Relaxed structures: P63/mmc Re(0001) on P21/c MoO2(10-1)

4 cells of Re(0001) on 1 of MoO2(10-1), with [1-100] along [010]; the film is strained by +2.1% and +1.2% in the plane and −0.9% along its normal. The learned potential PET-MAD placed the film on the substrate, for up to three pairs of terminations. DFT then relaxed up to 6 Å on each side of the interface, with the rest of the substrate held and the rest of the film rigid, and the same atoms of each slab alone.

The interface (Mo10O20Re24), relaxed in r2SCAN+rVV10:
54
Lattice="4.8651 0 0 0 5.5687 0 0 0 38.4" pbc="T T F"
O 2.502 3.88 7.116
O 3.004 1.195 7.414
Mo 2.446 5.237 8.434
Mo 2.501 2.646 8.581
O 1.345 1.166 9.307
O 1.301 3.983 9.47
O 3.786 5.324 9.732
O 3.866 2.633 9.857
Mo 0.01 1.041 10.841
Mo 4.824 4.136 10.962
O 0.969 2.561 11.821
O 1.082 5.424 11.981
O 3.488 1.197 12.16
O 3.401 4.048 12.318
Mo 2.395 2.472 13.221
Mo 2.471 0.005 13.384
O 1.44 3.993 14.252
O 1.34 1.285 14.399
O 3.767 2.642 14.614
O 3.88 5.489 14.77
Mo 0.045 3.917 15.647
Mo 4.84 1.446 15.779
O 0.99 5.446 16.672
O 1.138 2.715 16.766
O 3.56 4.068 17.136
O 3.46 1.327 17.215
Mo 2.397 5.382 18.077
Mo 2.45 2.814 18.179
O 0.991 1.309 19.085
O 0.944 4.107 19.14
Re 2.588 1.303 20.425
Re 0.022 2.694 20.459
Re 2.572 4.111 20.495
Re 0.029 5.506 20.477
Re 0.895 1.318 22.55
Re 3.311 2.702 22.576
Re 0.881 4.098 22.575
Re 3.31 5.502 22.591
Re 0.084 5.492 24.847
Re 2.512 1.317 24.884
Re 0.08 2.708 24.851
Re 2.516 4.1 24.868
Re 0.885 1.316 26.992
Re 3.318 2.708 26.992
Re 0.885 4.101 26.992
Re 3.318 5.493 26.992
Re 2.501 1.319 29.24
Re 0.068 2.711 29.24
Re 2.501 4.103 29.24
Re 0.068 5.496 29.24
Re 0.883 1.32 31.317
Re 3.315 2.713 31.317
Re 0.883 4.105 31.317
Re 3.315 5.497 31.317

The strained slab of P63/mmc Re(0001) alone (Re24), relaxed in r2SCAN+rVV10:
24
Lattice="4.8651 0 0 0 5.5687 0 0 0 24" pbc="T T F"
Re 2.434 1.292 6.609
Re 0.001 2.685 6.609
Re 2.434 4.077 6.609
Re 0.001 5.469 6.609
Re 0.814 1.292 8.66
Re 3.246 2.685 8.66
Re 0.814 4.077 8.66
Re 3.246 5.469 8.66
Re 2.435 1.293 10.963
Re 0.002 2.685 10.963
Re 2.435 4.077 10.963
Re 0.002 5.469 10.963
Re 0.807 1.292 13.087
Re 3.24 2.684 13.087
Re 0.807 4.077 13.087
Re 3.24 5.469 13.087
Re 2.423 1.295 15.335
Re 4.856 2.687 15.335
Re 2.423 4.08 15.335
Re 4.856 5.472 15.335
Re 0.805 1.297 17.412
Re 3.238 2.689 17.412
Re 0.805 4.081 17.412
Re 3.238 5.473 17.412
